Relaxed structures from a DFT study of interstitial H in amorphous Sn-Zn oxide (Sn:Zn = 1:2)

They can include metastable forms and reference structures, such as a clean host or a free molecule. Learned potentials proposed many of the starting structures, and made any amorphous part.

A periodic cell (HO88Sn22Zn44, charge -1), relaxed in r2SCAN:
155
Lattice="12.4303 0 0 0 12.4303 0 0 0 12.4303" pbc="T T T"
O 8.756 3.886 0.006
O 5.187 6.071 0.051
O 10.613 9.245 0.055
O 11.626 2.781 0.323
O 6.342 11.725 0.317
Zn 7.991 0.414 0.446
Zn 0.417 5.823 0.409
O 9.829 11.919 0.384
Zn 11.201 0.88 0.562
O 6.362 2.521 0.62
O 2.569 6.561 0.564
O 2.542 12.178 0.648
Sn 9.144 5.764 0.705
O 1.956 9.213 0.734
Sn 6.345 9.656 0.797
Zn 4.587 12.077 1.115
Zn 4.592 2.763 1.306
O 0.185 7.516 1.643
O 0.944 4.565 1.68
O 7.343 5.253 1.75
O 9.585 7.311 1.794
O 6.719 7.844 1.815
Sn 10.059 10.467 1.804
O 8.63 1.506 1.889
Zn 1.651 10.765 1.923
Sn 7.705 3.259 1.957
O 8.073 10.057 2.004
O 12.05 10.819 2.006
Sn 5.483 6.197 2.097
O 10.302 4.624 2.163
Sn 2.208 7.682 2.223
O 11.885 1.262 2.347
Sn 11.985 3.294 2.279
O 4.229 4.466 2.348
O 4.229 1.129 2.356
O 5.278 10.539 2.365
Zn 2.297 1.247 2.506
O 4.201 7.725 2.537
Zn 11.233 7.552 2.935
H 6.245 2.963 3.074
Zn 2.336 4.556 3.082
Sn 8.282 8.088 3.115
O 2.13 9.371 3.39
O 9.919 11.815 3.414
O 1.521 12.141 3.419
O 1.571 2.751 3.492
O 10.11 9.091 3.457
Zn 6.909 10.821 3.477
Zn 4.109 9.663 3.588
Zn 8.826 0.992 3.721
Sn 11.901 12.133 3.677
O 8.54 3.474 3.865
O 2.214 6.393 3.862
Zn 5.118 0.783 4.103
Zn 5.209 3.893 4.139
O 11.549 3.508 4.236
Sn 9.983 4.979 4.151
O 5.481 5.847 4.23
O 11.465 6.33 4.324
O 8.437 6.436 4.258
O 6.976 0.039 4.409
O 7.388 9.23 4.466
O 4.154 11.628 4.79
Zn 3.868 6.888 4.963
Zn 1.168 9.48 5.044
O 11.966 10.597 5.089
Zn 2.357 12.39 5.129
O 4.904 2.369 5.162
Zn 0.65 6.145 5.339
O 4.323 8.85 5.338
O 12.009 0.859 5.36
Zn 10.149 9.682 5.352
Sn 0.614 2.727 5.457
Zn 7.033 5.901 5.52
O 8.894 1.275 5.673
O 1.566 4.479 5.806
Zn 6.22 8.704 5.833
Zn 8.257 3.147 5.851
O 9.613 4.66 6.041
O 2.081 1.517 6.225
O 0.918 7.947 6.173
Sn 7.673 12.152 6.318
O 2.066 10.771 6.355
O 9.105 10.832 6.549
O 6.801 4.253 6.596
O 10.12 8.195 6.648
Sn 4.125 10.713 6.609
Zn 10.586 1.396 6.685
Zn 3.956 2.08 6.73
O 6.239 10.649 6.726
Zn 0.121 11.472 6.776
O 6.656 7.234 6.941
O 3.62 6.456 6.989
O 11.786 2.913 7.107
Zn 2.765 4.765 7.266
Zn 2.579 8.107 7.397
O 4.039 0.147 7.579
O 11.995 5.971 7.575
Zn 8.6 7.455 7.591
Sn 11.822 7.96 7.698
Sn 10.643 4.496 7.755
O 9.074 3.035 7.906
O 7.161 0.683 8.003
O 4.133 9.276 8.006
O 11.867 9.985 7.993
Zn 2.233 0.6 8.242
O 3.363 3.225 8.168
Zn 10.062 10.802 8.247
O 10.082 0.393 8.318
Zn 5.025 6.939 8.38
O 0.46 12.421 8.398
Sn 7.46 4.522 8.458
O 9.041 5.724 8.462
Zn 6.564 9.732 8.468
O 1.213 8.074 8.817
Zn 5.403 0.324 8.992
O 7.815 8.493 9.059
Sn 8.626 1.534 9.236
Zn 1.004 10.026 9.232
O 6.083 5.639 9.394
Zn 11.691 0.948 9.511
O 10.67 7.884 9.615
O 11.24 4.423 9.732
O 5.738 10.956 9.672
O 7.526 3.179 9.909
O 2.619 10.968 9.917
Zn 2.115 6.754 10.029
O 3.895 7.626 10.043
O 2.078 1.361 10.126
O 4.939 1.819 10.092
Zn 4.168 9.715 10.109
O 9.512 10.533 10.066
Sn 3.292 2.962 10.187
Zn 11.392 6.279 10.288
O 10.242 1.91 10.441
O 2.617 4.883 10.381
Sn 9.059 8.597 10.649
O 7.736 0.679 10.857
Zn 7.232 11.242 10.862
Zn 6.557 6.223 11.141
O 0.33 10.272 11.093
Zn 6.406 2.291 11.206
O 0.528 7.067 11.285
Zn 10.892 11.095 11.274
Sn 1.683 12.107 11.261
O 12.205 0.288 11.373
Sn 10.474 3.615 11.402
O 8.37 6.795 11.525
O 7.656 9.54 11.718
Zn 3.942 7.658 12.037
O 10.919 5.537 12.108
O 4.753 9.363 12.081
O 3.472 3.1 12.206
Zn 3.346 4.981 12.299
Sn 0.172 8.743 12.367

A periodic cell (HO88Sn22Zn44, charge -1), relaxed in HSE06:
155
Lattice="12.4303 0 0 0 12.4303 0 0 0 12.4303" pbc="T T T"
O 8.754 3.896 0.016
O 5.196 6.084 0.052
O 10.661 9.268 0.129
O 11.591 2.776 0.335
O 6.363 11.717 0.337
Zn 8.016 0.415 0.445
Zn 0.394 5.811 0.399
O 9.845 11.918 0.415
O 2.565 6.557 0.549
Zn 11.243 0.861 0.576
O 6.373 2.549 0.608
O 2.553 12.13 0.618
Sn 9.148 5.768 0.692
O 1.94 9.2 0.735
Sn 6.367 9.657 0.811
Zn 4.58 12.05 1.114
Zn 4.599 2.759 1.281
O 0.198 7.497 1.633
O 0.928 4.532 1.656
O 7.343 5.258 1.74
O 9.572 7.305 1.785
O 6.718 7.853 1.836
Sn 10.081 10.471 1.829
O 8.611 1.523 1.902
Zn 1.636 10.77 1.918
Sn 7.703 3.273 1.951
O 8.095 10.049 2.007
O 12.056 10.861 2.042
Sn 5.491 6.2 2.091
O 10.301 4.638 2.163
Sn 2.211 7.681 2.197
O 4.228 1.128 2.341
Sn 11.954 3.303 2.273
O 4.249 4.471 2.332
O 11.913 1.283 2.361
O 5.292 10.529 2.373
O 4.196 7.711 2.51
Zn 2.315 1.274 2.586
Zn 11.225 7.54 2.903
Zn 2.346 4.555 3.017
H 6.259 2.94 3.063
Sn 8.292 8.088 3.111
O 2.125 9.353 3.378
O 9.937 11.823 3.422
O 1.527 12.152 3.437
O 1.592 2.783 3.54
O 10.117 9.086 3.453
Zn 6.923 10.807 3.483
Zn 4.102 9.646 3.576
Zn 8.815 0.976 3.721
Sn 11.91 12.155 3.69
O 2.228 6.387 3.829
O 8.53 3.511 3.858
Zn 5.125 0.782 4.1
Zn 5.214 3.89 4.114
Sn 9.981 4.987 4.148
O 11.547 3.518 4.221
O 5.486 5.848 4.213
O 11.458 6.332 4.308
O 8.452 6.443 4.251
O 6.981 0.023 4.424
O 7.408 9.217 4.464
O 4.147 11.638 4.801
Zn 3.882 6.883 4.958
Zn 1.166 9.479 5.042
O 4.886 2.374 5.144
O 11.974 10.616 5.094
Zn 0.692 6.17 5.237
Zn 2.346 12.386 5.159
O 4.322 8.848 5.329
O 12.006 0.885 5.354
Zn 10.159 9.682 5.359
Sn 0.602 2.749 5.457
Zn 7.036 5.9 5.508
O 8.887 1.274 5.672
Zn 8.279 3.155 5.846
Zn 6.218 8.717 5.822
O 1.503 4.507 5.854
O 9.647 4.665 6.041
O 2.059 1.531 6.232
O 0.898 7.931 6.168
Sn 7.68 12.153 6.322
O 2.077 10.751 6.362
O 6.819 4.254 6.596
Sn 4.132 10.726 6.604
O 9.104 10.841 6.552
Zn 10.582 1.403 6.687
Zn 3.944 2.084 6.715
O 10.135 8.19 6.657
O 6.238 10.664 6.712
Zn 0.127 11.454 6.794
O 6.658 7.237 6.919
O 3.608 6.453 6.992
O 11.777 2.93 7.099
Zn 2.718 4.772 7.299
Zn 2.591 8.117 7.394
O 4.028 0.146 7.57
Zn 8.599 7.452 7.591
Sn 11.829 7.967 7.701
Sn 10.633 4.489 7.77
O 11.956 5.994 7.796
O 9.074 3.029 7.905
O 7.175 0.675 8.001
O 4.173 9.289 7.989
O 11.853 9.979 7.998
Zn 2.216 0.639 8.235
O 3.346 3.216 8.165
O 10.079 0.398 8.324
Zn 10.048 10.8 8.264
Sn 7.462 4.508 8.45
Zn 5.029 6.912 8.365
O 0.46 12.412 8.411
O 9.024 5.71 8.451
Zn 6.496 9.722 8.457
O 1.223 8.097 8.801
Zn 5.399 0.327 8.979
O 7.786 8.505 9.04
Sn 8.628 1.531 9.238
Zn 0.989 10.032 9.243
O 6.093 5.623 9.381
Zn 11.678 0.931 9.531
O 10.641 7.893 9.646
O 11.19 4.367 9.745
O 5.727 10.965 9.68
O 7.532 3.173 9.893
O 2.612 10.965 9.928
Zn 2.116 6.776 10.036
O 2.091 1.359 10.137
O 4.941 1.836 10.072
O 3.896 7.645 10.05
Zn 4.162 9.728 10.13
O 9.512 10.516 10.084
Sn 3.295 2.959 10.177
Zn 11.394 6.25 10.227
O 2.641 4.883 10.338
O 10.217 1.889 10.465
Sn 9.018 8.587 10.614
O 7.733 0.675 10.852
Zn 7.208 11.238 10.879
Zn 6.56 6.207 11.131
O 0.331 10.258 11.104
Zn 6.41 2.282 11.195
O 0.513 7.059 11.27
Zn 10.887 11.053 11.315
Sn 1.69 12.103 11.254
O 12.223 0.271 11.377
Sn 10.451 3.596 11.413
O 8.362 6.798 11.526
O 7.657 9.527 11.722
Zn 3.959 7.674 12.049
O 10.906 5.522 12.091
O 4.774 9.374 12.109
O 3.488 3.119 12.179
Zn 3.38 5.004 12.247
Sn 0.177 8.722 12.356

A periodic cell (HO88Sn22Zn44, charge -1), relaxed in r2SCAN:
155
Lattice="12.4303 0 0 0 12.4303 0 0 0 12.4303" pbc="T T T"
O 5.229 6.107 0.033
O 10.601 9.218 0.06
O 11.545 2.835 0.367
Zn 0.462 5.821 0.4
O 6.36 11.748 0.361
O 9.833 11.912 0.356
Zn 7.999 0.447 0.48
Zn 11.139 0.924 0.529
O 2.571 6.552 0.539
O 6.482 2.493 0.739
Sn 9.095 5.847 0.696
O 1.979 9.212 0.724
O 2.551 12.18 0.676
Sn 6.355 9.657 0.803
Zn 4.597 12.079 1.129
Zn 4.69 2.778 1.377
O 0.223 7.511 1.639
O 0.956 4.601 1.711
O 7.337 5.281 1.735
O 6.771 7.851 1.798
Sn 10.059 10.497 1.787
O 8.843 1.544 1.851
Sn 7.951 3.326 1.863
O 9.667 7.275 1.874
Zn 1.665 10.739 1.934
O 8.08 10.073 2.025
O 12.06 10.739 2.034
Sn 5.507 6.196 2.107
Sn 2.248 7.66 2.213
O 11.996 1.179 2.272
Sn 12.162 3.177 2.286
O 9.859 4.415 2.316
O 4.31 4.488 2.302
O 4.275 1.13 2.369
O 4.237 7.767 2.447
O 5.258 10.523 2.364
Zn 2.33 1.182 2.45
Zn 11.331 7.771 2.938
Zn 2.467 4.515 3.066
Sn 8.306 8.131 3.105
O 1.588 2.72 3.429
O 2.116 9.336 3.393
O 9.94 11.833 3.38
O 1.54 12.108 3.429
O 10.103 9.146 3.482
Zn 6.846 10.783 3.501
Zn 4.095 9.641 3.596
Zn 8.69 0.897 3.657
Sn 11.918 12.117 3.683
O 7.404 3.13 3.773
O 2.303 6.365 3.853
Zn 5.121 0.821 4.132
Sn 10.169 5.198 4.141
O 11.624 3.62 4.156
O 5.557 5.958 4.217
O 8.564 6.513 4.285
O 11.633 6.477 4.271
O 6.959 0.001 4.412
Zn 5.727 3.967 4.537
O 7.379 9.213 4.48
O 4.17 11.646 4.818
Zn 3.926 6.858 5.003
O 4.852 2.409 5.135
Zn 1.184 9.493 5.06
O 11.963 10.618 5.13
Zn 2.375 12.428 5.125
O 11.982 0.937 5.292
Zn 0.784 6.162 5.339
O 4.277 8.848 5.347
Zn 10.14 9.688 5.39
Sn 0.607 2.752 5.476
Zn 7.137 6.135 5.531
O 8.892 1.255 5.595
Zn 8.202 3.096 5.685
O 9.636 4.437 5.819
O 1.605 4.469 5.817
Zn 6.164 8.775 5.843
O 2.095 1.556 6.202
O 0.929 7.953 6.188
O 6.849 4.395 6.269
O 2.059 10.805 6.339
Sn 7.672 12.163 6.331
O 9.099 10.843 6.561
Zn 10.556 1.415 6.663
O 10.069 8.2 6.675
O 6.222 10.674 6.743
Sn 4.1 10.767 6.654
Zn 4.031 2.116 6.76
Zn 0.164 11.445 6.828
O 3.607 6.412 7.015
O 6.6 7.341 6.985
O 11.751 2.941 7.095
Zn 2.78 4.712 7.325
O 11.836 5.936 7.426
Zn 2.578 8.088 7.412
O 4.04 0.199 7.619
Sn 10.481 4.469 7.704
Zn 8.558 7.42 7.683
Sn 11.792 7.921 7.687
O 9.01 2.936 7.79
O 4.071 9.298 8.007
O 11.902 9.954 8.018
O 7.202 0.622 8.059
H 5.894 3.086 8.131
Zn 2.211 0.821 8.213
O 3.202 3.102 8.232
O 8.791 5.562 8.238
Zn 10.099 10.812 8.234
O 10.117 0.396 8.314
Sn 7.173 4.282 8.347
O 0.496 0.053 8.377
Zn 5.025 6.955 8.393
Zn 6.608 9.783 8.48
O 1.18 7.976 8.821
Zn 5.411 0.389 9.026
O 7.801 8.513 9.112
Sn 8.668 1.534 9.255
Zn 1.033 9.928 9.27
O 6.052 5.635 9.375
Zn 11.724 0.95 9.507
O 10.596 7.827 9.565
O 11.108 4.495 9.7
O 5.715 10.983 9.669
O 7.776 3.242 10.029
O 3.879 7.639 10.045
O 9.571 10.542 10.049
O 2.603 10.909 9.955
Zn 2.132 6.718 10.066
Zn 4.176 9.71 10.103
O 2.133 1.342 10.191
O 5.021 1.845 10.222
Sn 3.342 2.944 10.278
Zn 11.361 6.3 10.345
O 10.308 1.909 10.449
O 2.664 4.862 10.437
Sn 9.076 8.656 10.668
O 7.779 0.69 10.891
Zn 7.158 11.296 10.899
Zn 6.575 6.234 11.074
O 0.315 10.258 11.1
Zn 6.547 2.384 11.26
O 0.506 7.069 11.291
Zn 10.921 11.123 11.26
Sn 1.699 12.089 11.272
O 12.229 0.292 11.388
Sn 10.424 3.646 11.373
O 8.369 6.86 11.527
O 7.689 9.617 11.741
Zn 3.972 7.667 12.041
O 4.784 9.378 12.066
O 10.909 5.532 12.186
O 3.514 3.085 12.291
O 8.733 3.965 12.397
Zn 3.454 4.978 12.361
Sn 0.18 8.749 12.389

A periodic cell (HO88Sn22Zn44, charge -1), relaxed in HSE06:
155
Lattice="12.4303 0 0 0 12.4303 0 0 0 12.4303" pbc="T T T"
O 5.232 6.125 0.031
O 10.638 9.238 0.122
O 11.528 2.839 0.387
Zn 0.442 5.821 0.404
O 6.379 11.739 0.379
O 9.848 11.909 0.385
Zn 8.021 0.449 0.477
Zn 11.164 0.916 0.525
O 2.566 6.559 0.526
O 6.49 2.513 0.731
Sn 9.089 5.845 0.698
O 1.966 9.2 0.736
O 2.547 12.158 0.663
Sn 6.375 9.655 0.816
Zn 4.601 12.055 1.137
Zn 4.694 2.775 1.357
O 0.231 7.5 1.644
O 0.977 4.572 1.674
O 7.32 5.283 1.708
O 6.766 7.859 1.818
Sn 10.074 10.499 1.812
O 8.826 1.556 1.858
Sn 7.949 3.337 1.857
O 9.648 7.28 1.863
Zn 1.649 10.732 1.941
O 8.098 10.065 2.026
Sn 5.508 6.194 2.099
O 12.061 10.75 2.078
Sn 2.249 7.654 2.2
O 12.037 1.166 2.259
Sn 12.218 3.148 2.277
O 9.804 4.444 2.312
O 4.308 4.505 2.255
O 4.281 1.125 2.356
O 4.231 7.748 2.433
O 5.275 10.511 2.373
Zn 2.341 1.166 2.464
Zn 11.312 7.753 2.92
Zn 2.481 4.52 3.03
Sn 8.311 8.131 3.104
O 1.598 2.723 3.422
O 2.121 9.317 3.387
O 9.955 11.843 3.385
O 1.544 12.106 3.444
O 10.102 9.142 3.483
Zn 6.865 10.778 3.504
Zn 4.103 9.602 3.58
Zn 8.696 0.903 3.664
Sn 11.927 12.127 3.691
O 7.42 3.139 3.765
O 2.304 6.363 3.833
Zn 5.13 0.818 4.129
O 11.626 3.624 4.106
Sn 10.157 5.189 4.126
O 5.551 5.942 4.2
O 8.569 6.513 4.274
O 11.612 6.463 4.257
O 6.969 12.423 4.428
O 7.388 9.203 4.475
Zn 5.757 3.954 4.555
O 4.17 11.659 4.837
Zn 3.932 6.85 4.999
O 4.84 2.411 5.122
Zn 1.188 9.497 5.056
O 11.973 10.639 5.142
Zn 2.369 12.423 5.141
O 11.962 0.977 5.258
Zn 0.788 6.178 5.296
O 4.281 8.84 5.34
Zn 10.15 9.698 5.396
Sn 0.585 2.764 5.463
Zn 7.132 6.134 5.514
O 8.888 1.252 5.607
Zn 8.226 3.103 5.689
O 9.669 4.431 5.81
O 1.566 4.475 5.818
Zn 6.164 8.791 5.839
O 2.069 1.571 6.183
O 0.916 7.953 6.187
O 6.869 4.395 6.269
O 2.072 10.791 6.343
Sn 7.68 12.168 6.337
O 9.098 10.854 6.57
Zn 10.559 1.418 6.673
Zn 4.005 2.105 6.736
O 10.084 8.212 6.689
O 6.221 10.691 6.737
Sn 4.105 10.78 6.652
Zn 0.189 11.409 6.86
O 3.593 6.401 7.021
O 6.606 7.345 6.963
O 11.746 2.959 7.081
Zn 2.734 4.704 7.33
Zn 2.584 8.09 7.413
O 11.817 5.946 7.491
O 4.024 0.2 7.613
Sn 10.48 4.471 7.709
Zn 8.557 7.423 7.68
Sn 11.796 7.922 7.689
O 9.024 2.94 7.799
O 4.091 9.313 7.992
O 11.901 9.945 8.041
O 7.213 0.629 8.052
H 5.908 3.104 8.13
Zn 2.193 0.865 8.213
O 3.182 3.087 8.228
O 8.79 5.555 8.216
O 10.107 0.402 8.33
Sn 7.184 4.285 8.345
Zn 10.092 10.812 8.251
O 0.485 0.088 8.361
Zn 5.024 6.932 8.382
Zn 6.562 9.785 8.475
O 1.179 7.97 8.814
Zn 5.41 0.398 9.009
O 7.778 8.525 9.097
Sn 8.669 1.542 9.26
Zn 1.022 9.896 9.311
O 6.076 5.64 9.366
Zn 11.712 0.945 9.522
O 10.57 7.827 9.577
O 11.077 4.485 9.713
O 5.705 10.996 9.674
O 7.774 3.238 10.017
O 3.874 7.659 10.048
O 2.583 10.906 9.974
Zn 2.133 6.724 10.086
Zn 4.167 9.725 10.117
O 9.581 10.517 10.066
O 2.138 1.343 10.211
O 5.018 1.865 10.198
Sn 3.34 2.943 10.271
Zn 11.339 6.296 10.342
O 2.682 4.856 10.41
O 10.296 1.915 10.467
Sn 9.04 8.647 10.641
O 7.781 0.687 10.885
Zn 7.131 11.297 10.918
Zn 6.58 6.226 11.075
O 0.32 10.246 11.13
Zn 6.545 2.378 11.249
O 0.488 7.074 11.292
Zn 10.917 11.08 11.303
Sn 1.699 12.092 11.274
O 12.236 0.276 11.382
Sn 10.421 3.644 11.388
O 8.372 6.864 11.533
O 7.687 9.606 11.741
Zn 3.987 7.683 12.047
O 4.802 9.392 12.089
O 10.899 5.526 12.192
O 3.526 3.093 12.268
Zn 3.468 4.988 12.346
O 8.735 3.975 12.392
Sn 0.182 8.735 12.401

A periodic cell (HO88Sn22Zn44, charge -1), relaxed in r2SCAN:
155
Lattice="12.4303 0 0 0 12.4303 0 0 0 12.4303" pbc="T T T"
O 10.624 9.229 0.047
O 5.32 6.029 0.061
O 6.391 11.689 0.313
O 11.649 2.868 0.359
O 9.896 11.937 0.357
Zn 8.057 0.344 0.473
Zn 11.247 0.933 0.495
Zn 0.319 5.929 0.476
Sn 9.069 5.854 0.635
O 2.567 6.349 0.556
O 2.636 12.074 0.591
O 2.829 2.614 0.714
O 6.403 2.634 0.731
Zn 2.696 4.465 0.705
O 2.049 9.159 0.668
Sn 6.365 9.583 0.748
Zn 4.644 12.05 1.102
Zn 4.648 2.7 1.42
O 0.238 7.589 1.638
O 7.394 5.279 1.727
Sn 7.943 3.322 1.848
O 0.878 4.7 1.816
O 6.81 7.819 1.798
Sn 10.105 10.472 1.759
O 8.714 1.501 1.883
O 9.694 7.189 1.895
Zn 1.748 10.762 1.877
O 12.117 10.782 1.944
O 8.123 10.041 1.973
Sn 5.523 6.176 2.075
Zn 2.366 1.347 2.189
Sn 2.281 7.65 2.162
O 11.85 1.247 2.312
Sn 12.094 3.225 2.34
O 9.903 4.318 2.309
O 5.308 10.463 2.313
O 4.366 1.015 2.403
O 4.255 7.725 2.427
O 4.304 4.437 2.466
Zn 11.358 7.713 2.967
Sn 8.338 8.094 3.105
O 2.163 9.368 3.326
O 1.588 12.252 3.299
O 10.143 9.119 3.436
Zn 6.902 10.761 3.433
O 9.989 11.793 3.378
O 1.515 2.738 3.508
Zn 2.383 4.514 3.501
Zn 4.121 9.678 3.577
Sn 11.982 12.133 3.621
Zn 8.752 0.838 3.68
O 7.354 3.291 3.774
O 2.29 6.438 3.872
Zn 5.177 0.755 4.118
Sn 10.101 5.147 4.149
O 11.547 3.569 4.237
Zn 5.491 3.92 4.205
O 5.558 5.939 4.213
O 11.61 6.382 4.26
O 8.509 6.458 4.296
O 7.009 12.389 4.392
O 7.444 9.22 4.464
O 4.192 11.604 4.779
Zn 2.432 0.027 5.016
Zn 3.939 6.894 4.989
Zn 1.24 9.503 5.006
O 12.029 10.616 5.014
O 4.932 2.368 5.102
O 12 0.875 5.34
O 4.319 8.874 5.323
Zn 10.176 9.783 5.314
Zn 0.741 6.169 5.397
Sn 0.624 2.728 5.476
Zn 7.053 5.962 5.53
O 8.837 1.331 5.605
Zn 8.035 3.116 5.671
O 1.671 4.464 5.735
Zn 6.21 8.76 5.8
O 9.528 4.451 5.859
O 0.925 7.981 6.137
O 2.109 1.53 6.212
O 2.076 10.823 6.296
Sn 7.636 12.171 6.335
O 10.11 8.231 6.543
O 9.137 10.932 6.493
Zn 10.521 1.462 6.612
O 6.732 4.288 6.564
Sn 4.113 10.748 6.624
Zn 4.042 2.151 6.7
O 6.238 10.664 6.721
Zn 0.164 11.561 6.703
O 3.634 6.476 6.939
O 6.652 7.296 6.915
O 11.761 2.959 7.089
Zn 2.724 4.773 7.443
O 11.885 6.01 7.393
Zn 2.588 8.103 7.398
Zn 8.584 7.551 7.528
O 4.076 0.171 7.567
Sn 11.799 8.052 7.624
Sn 10.547 4.52 7.675
O 9.034 3.078 7.913
O 11.797 10.087 7.87
O 7.165 0.683 8.042
O 4.183 9.278 8.01
Zn 2.266 0.794 8.2
O 3.524 3.172 8.201
Zn 10.044 10.898 8.207
O 10.108 0.484 8.29
O 8.976 5.753 8.267
Zn 5.004 6.932 8.312
Sn 7.417 4.513 8.418
O 0.538 12.406 8.402
H 0.748 5.433 8.543
Zn 6.436 9.696 8.474
O 1.139 8.295 8.73
O 1.612 5.312 8.987
O 7.84 8.585 9.003
Zn 5.34 0.323 9.058
Zn 0.954 10.241 9.132
Sn 8.632 1.569 9.249
O 6.113 5.707 9.346
Zn 11.735 0.973 9.471
O 10.648 7.919 9.52
O 11.127 4.562 9.693
O 5.708 10.946 9.708
O 7.419 3.157 9.869
Zn 1.968 6.962 9.947
O 2.654 10.949 9.921
O 3.803 7.54 9.991
O 9.561 10.611 10.035
O 2.154 1.402 10.101
Zn 4.137 9.67 10.179
Sn 3.433 3.024 10.302
Zn 11.342 6.375 10.331
O 4.916 1.607 10.405
O 10.289 1.97 10.421
Sn 9.079 8.688 10.579
O 7.814 0.708 10.908
Zn 7.199 11.291 10.851
Zn 6.571 6.231 11.103
O 0.328 10.335 11.061
Zn 10.944 11.161 11.233
Sn 1.775 12.181 11.214
O 12.274 0.363 11.341
Zn 6.457 2.258 11.301
O 0.488 7.139 11.297
Sn 10.53 3.666 11.381
O 8.405 6.859 11.445
O 7.718 9.597 11.698
Zn 3.986 7.356 11.945
O 4.838 9.117 12.007
O 10.912 5.57 12.176
O 8.769 3.951 12.324
Sn 0.213 8.845 12.365

A periodic cell (HO88Sn22Zn44, charge -1), relaxed in HSE06:
155
Lattice="12.4303 0 0 0 12.4303 0 0 0 12.4303" pbc="T T T"
O 5.316 6.044 0.065
O 10.668 9.256 0.113
O 6.412 11.677 0.327
O 11.623 2.874 0.374
O 9.902 11.932 0.384
Zn 8.073 0.353 0.473
Zn 11.255 0.929 0.491
Zn 0.311 5.929 0.479
O 2.564 6.358 0.543
Zn 2.722 4.465 0.616
Sn 9.071 5.847 0.65
O 2.63 12.059 0.587
O 2.838 2.612 0.726
O 6.41 2.65 0.719
O 2.037 9.15 0.68
Sn 6.385 9.582 0.76
Zn 4.652 12.026 1.113
Zn 4.657 2.698 1.42
O 0.249 7.578 1.644
O 7.371 5.285 1.702
Sn 7.936 3.337 1.843
O 0.908 4.676 1.782
O 6.803 7.831 1.821
Sn 10.12 10.477 1.788
O 8.698 1.521 1.889
O 9.674 7.21 1.877
Zn 1.73 10.757 1.888
O 8.141 10.035 1.978
O 12.118 10.797 1.993
Sn 5.523 6.181 2.071
Zn 2.391 1.327 2.187
Sn 2.28 7.643 2.154
O 11.892 1.236 2.297
Sn 12.164 3.195 2.327
O 9.838 4.362 2.296
O 5.324 10.451 2.32
O 4.388 1.007 2.398
O 4.245 7.711 2.414
O 4.32 4.444 2.455
Zn 11.339 7.701 2.946
Sn 8.341 8.097 3.106
O 2.164 9.35 3.324
O 1.593 12.255 3.312
Zn 2.406 4.516 3.43
O 10.142 9.118 3.443
Zn 6.916 10.754 3.439
O 10.004 11.809 3.383
O 1.523 2.743 3.51
Zn 4.122 9.652 3.566
Sn 11.992 12.145 3.63
Zn 8.753 0.84 3.68
O 7.355 3.302 3.764
O 2.292 6.43 3.854
Zn 5.186 0.759 4.126
Sn 10.097 5.138 4.131
O 11.546 3.571 4.179
Zn 5.497 3.918 4.192
O 5.555 5.942 4.202
O 11.593 6.372 4.244
O 8.519 6.458 4.282
O 7.018 12.382 4.406
O 7.452 9.21 4.463
O 4.192 11.614 4.79
Zn 2.429 0.03 5.028
Zn 3.94 6.89 4.992
Zn 1.241 9.509 5.006
O 12.035 10.638 5.026
O 4.916 2.377 5.097
O 11.995 0.905 5.319
O 4.319 8.874 5.319
Zn 10.184 9.786 5.326
Zn 0.749 6.182 5.35
Sn 0.614 2.741 5.462
Zn 7.053 5.962 5.515
O 8.833 1.327 5.612
Zn 8.05 3.122 5.66
O 1.637 4.469 5.74
O 9.555 4.444 5.844
Zn 6.207 8.77 5.797
O 0.914 7.98 6.135
O 2.086 1.542 6.208
O 2.089 10.818 6.298
Sn 7.648 12.174 6.337
O 9.136 10.938 6.506
Zn 10.522 1.472 6.616
O 6.751 4.286 6.565
O 10.119 8.239 6.562
Sn 4.119 10.762 6.616
Zn 4.015 2.152 6.69
O 6.238 10.682 6.713
Zn 0.177 11.541 6.721
O 3.621 6.475 6.948
O 6.65 7.293 6.897
O 11.756 2.982 7.064
Zn 2.678 4.774 7.448
O 11.868 6.019 7.441
Zn 2.595 8.116 7.398
Zn 8.578 7.548 7.523
O 4.068 0.172 7.565
Sn 11.803 8.049 7.625
Sn 10.546 4.524 7.674
O 9.05 3.078 7.914
O 11.797 10.075 7.883
O 7.186 0.683 8.035
O 4.194 9.304 7.995
Zn 2.258 0.796 8.207
O 3.495 3.172 8.199
O 8.97 5.742 8.244
Zn 10.047 10.897 8.222
O 10.111 0.489 8.303
Zn 5.008 6.897 8.308
Sn 7.43 4.502 8.407
O 0.536 12.405 8.409
Zn 6.395 9.704 8.462
H 0.73 5.454 8.557
O 1.135 8.29 8.722
Zn 5.348 0.33 9.047
O 1.588 5.319 9.001
O 7.801 8.582 8.989
Sn 8.641 1.572 9.249
Zn 0.942 10.226 9.16
O 6.13 5.682 9.342
Zn 11.731 0.96 9.492
O 10.616 7.912 9.529
O 11.093 4.556 9.702
O 5.709 10.957 9.715
O 7.437 3.155 9.851
O 2.639 10.947 9.948
Zn 1.967 6.967 9.95
O 3.802 7.56 9.994
O 9.559 10.577 10.046
O 2.162 1.389 10.119
Zn 4.138 9.688 10.199
Sn 3.423 3.019 10.287
Zn 11.323 6.371 10.336
O 4.926 1.642 10.372
O 10.282 1.976 10.434
Sn 9.032 8.665 10.544
O 7.82 0.707 10.899
Zn 7.193 11.285 10.868
Zn 6.578 6.193 11.109
O 0.328 10.322 11.082
Sn 1.77 12.177 11.224
O 12.279 0.342 11.345
Zn 6.467 2.263 11.287
O 0.473 7.145 11.299
Zn 10.928 11.104 11.278
Sn 10.517 3.668 11.389
O 8.406 6.849 11.455
O 7.722 9.578 11.704
Zn 3.999 7.383 11.952
O 4.853 9.142 12.03
O 10.906 5.562 12.186
O 8.766 3.963 12.318
Sn 0.219 8.831 12.373
